Relaxed surfaces of BiAl3Sb4In2 (R3m)

Miller indices refer to the conventional cell with roughly a = 4.4 Å, c = 54.2 Å. A slab's termination, or an adsorbate's site, needn't be the most stable one. Unless it was free, the lattice is the bulk crystal's, which may come from another functional.

A (11-20) slab (15 Al, 5 Bi, 10 In and 20 Sb atoms), relaxed in r2SCAN+rVV10:
50
Lattice="7.7586 0 0 2.5862 18.3215 0 0 0 23.4189" pbc="T T F"
Sb 2.475 7.352 6.772
Sb 7.637 11.267 6.794
Bi 10.265 18.278 6.95
Sb 5.155 3.508 7.118
Sb 5.123 14.71 7.123
In 2.273 10.043 7.587
In 4.883 6.252 7.673
Al 7.475 13.693 7.829
Al 4.866 17.237 7.841
Al 7.492 2.509 7.896
In 1.462 6.539 9.304
In 6.605 10.4 9.303
Sb 6.607 7.57 9.413
Sb 3.953 11.307 9.422
Al 3.981 13.977 9.439
Al 9.202 17.512 9.389
Bi 4.023 0.116 9.515
Al 4.033 2.87 9.467
Sb 1.455 3.698 9.523
Sb 9.17 14.829 9.527
Bi 0.083 0.086 11.709
Al 7.876 2.861 11.709
Sb 5.296 3.703 11.709
In 5.325 6.557 11.709
Sb 2.664 7.465 11.709
In 2.685 10.284 11.709
Sb 7.819 11.303 11.709
Al 7.834 13.975 11.709
Sb 5.235 14.769 11.709
Al 5.265 17.458 11.709
Bi 4.023 0.116 13.904
Sb 1.455 3.698 13.895
Sb 9.17 14.829 13.892
Al 4.033 2.87 13.952
Sb 6.607 7.57 14.006
Sb 3.953 11.307 13.997
Al 3.981 13.977 13.98
Al 9.202 17.512 14.03
In 1.462 6.539 14.115
In 6.605 10.4 14.116
Al 7.492 2.509 15.523
Al 7.475 13.693 15.59
Al 4.866 17.237 15.578
In 4.883 6.252 15.746
In 2.273 10.043 15.832
Sb 5.155 3.508 16.301
Sb 5.123 14.71 16.296
Bi 10.265 18.278 16.469
Sb 2.475 7.352 16.647
Sb 7.637 11.267 16.625

A (0 1 -1 20) slab (15 Al, 5 Bi, 10 In and 20 Sb atoms), relaxed in r2SCAN+rVV10 with the first 10 atoms held:
50
Lattice="4.4794 0 0 0 31.6942 0 0 0 23.7177" pbc="T T F"
Sb 0 6.333 11.715
Bi 0 0.052 11.797
Al 2.24 4.805 11.795
In 2.24 11.132 11.779
Al 2.24 30.16 11.795
Sb 0 12.779 11.866
In 2.24 17.567 11.914
Al 2.24 23.916 11.929
Sb 0 25.45 11.857
Sb 0 19.215 12.003
Bi 0 6.59 7.03
Sb 0 19.572 6.989
Sb 0 12.681 7.141
Sb 0 25.955 7.134
Sb 0 0.076 7.217
In 2.24 18.141 7.798
Al 2.24 5.258 7.858
Al 2.24 11.464 7.945
In 2.24 24.515 7.923
Al 2.24 30.56 8.032
Al 0 1.54 9.462
Al 0 7.859 9.489
Sb 2.24 9.369 9.542
In 0 14.297 9.474
Bi 2.24 3.148 9.56
Sb 2.24 15.991 9.573
In 0 20.72 9.59
Al 0 26.995 9.611
Sb 2.24 22.41 9.74
Sb 2.24 28.508 9.698
Sb 2.24 3.153 13.906
Al 0 1.644 14.053
Sb 2.24 9.498 14.072
Sb 2.24 22.293 14.073
Al 0 26.949 14.106
Bi 2.24 28.56 14.052
In 0 7.807 14.168
Sb 2.24 15.947 14.24
Al 0 20.779 14.185
In 0 14.243 14.327
Al 2.24 30.76 15.64
Al 2.24 18.115 15.729
Al 2.24 24.35 15.733
In 2.24 5.162 15.85
In 2.24 11.544 15.956
Sb 0 0.325 16.385
Sb 0 19.378 16.464
Bi 0 25.668 16.565
Sb 0 6.556 16.725
Sb 0 12.934 16.848

A (11-23) slab (15 Al, 5 Bi, 10 In and 20 Sb atoms), relaxed in r2SCAN+rVV10 with the first 18 atoms held:
50
Lattice="7.7586 0 0 -1.2931 18.4579 0 0 0 25.2329" pbc="T T F"
Al 5.172 16.752 10.789
Bi 2.586 17.665 10.901
Al 3.879 1.932 11.234
Sb 1.293 2.744 11.333
In 1.293 5.55 11.676
Sb 6.466 6.565 11.8
In 6.466 9.352 12.141
Sb 3.879 10.368 12.265
Al 3.879 13.006 12.588
Sb 1.293 13.828 12.688
Al 1.293 16.48 13.013
Bi 6.466 17.393 13.124
Al 0 1.66 13.457
Sb 5.172 2.472 13.557
In 5.172 5.278 13.9
Sb 2.586 6.293 14.024
In 2.586 9.08 14.364
Sb 0 10.097 14.489
Sb 6.085 7.072 6.912
Sb 3.587 10.929 7.346
In 0.786 6.935 7.948
In 5.978 9.705 8.04
Sb 1.123 14.251 8.085
Bi 6.222 17.75 8.403
Al 3.479 13.219 8.687
Sb 5.004 2.805 8.917
Al 0.847 16.662 9.117
In 5.417 5.548 9.361
Al 7.331 1.731 9.577
Sb 2.851 6.893 9.685
In 2.684 9.777 9.801
Sb -0.007 10.611 9.973
Al 0.041 13.282 10.346
Sb 5.204 14.076 10.505
Al 0.032 12.737 14.819
Sb 5.211 13.574 14.847
Al 5.212 16.22 15.321
Bi 2.638 17.205 15.32
Sb 1.44 2.149 15.696
In 0.783 4.882 15.704
Al 4.08 1.483 15.777
In 6.028 8.442 16.075
Al 3.462 12.206 16.33
Sb 6.028 5.562 16.646
Al 0.862 15.788 16.793
Sb 3.611 9.663 16.954
Al 7.313 0.923 17.141
Sb 1.155 13.193 17.2
Sb 5.36 2.469 17.823
Bi 6.272 16.731 17.811

A (10-11) slab (18 Al, 6 Bi, 12 In and 24 Sb atoms), relaxed in r2SCAN+rVV10 with the first 20 atoms held:
60
Lattice="8.9589 0 0 -2.2397 18.3671 0 0 0 25.4987" pbc="T T F"
In 2.24 10.308 11.1
In 6.719 10.308 11.1
Sb 2.24 7.508 11.297
Sb 6.719 7.508 11.297
Al 0 17.563 11.884
Al 4.479 17.563 11.884
Sb 0 14.898 12.072
Sb 4.479 14.898 12.072
In 0 6.578 12.659
In 4.479 6.578 12.659
Sb 0 3.759 12.858
Sb 4.479 3.759 12.858
Al 2.24 14.163 13.42
Al 6.719 14.163 13.42
Sb 2.24 11.512 13.607
Sb 6.719 11.512 13.607
Al 2.24 3.034 14.206
Al 6.719 3.034 14.206
Bi 2.24 0.295 14.399
Bi 6.719 0.295 14.399
Sb -0.008 6.763 6.994
Sb 4.487 6.795 7
In 0.009 9.198 8.042
Sb 2.271 14.512 7.988
Sb 6.688 14.503 8.001
In 4.471 9.22 8.073
In 2.242 6.194 8.748
Sb 2.24 3.38 8.832
In 6.716 6.159 8.76
Sb 6.717 3.347 8.855
Al -1.307 16.75 8.854
Al 1.305 16.753 8.852
Al 0.006 14.083 9.421
Al 4.474 14.149 9.46
Sb 0.003 11.346 9.73
Sb 4.476 11.38 9.736
Al 0.014 2.978 10.268
Al 4.463 2.98 10.271
Bi 4.506 0.182 10.622
Bi 8.931 0.183 10.619
In -0.038 10.602 15.071
In 4.517 10.604 15.072
Sb 0.313 7.778 15.28
Sb 4.16 7.781 15.279
Sb 6.718 15.374 15.834
In 6.715 6.987 15.855
Al 2.288 17.89 15.861
Al 6.679 18.071 15.859
Sb 2.242 15.086 15.977
Sb 6.71 4.223 16.645
Al -0.147 13.943 16.629
Al 4.628 13.944 16.643
Sb 2.234 4.034 16.719
Al 4.539 2.797 17.329
Al -0.076 2.817 17.351
In 2.237 7.103 17.609
Sb -0.778 11.642 17.689
Sb 5.263 11.639 17.691
Bi 5.161 0.417 18.443
Bi 8.26 0.444 18.472
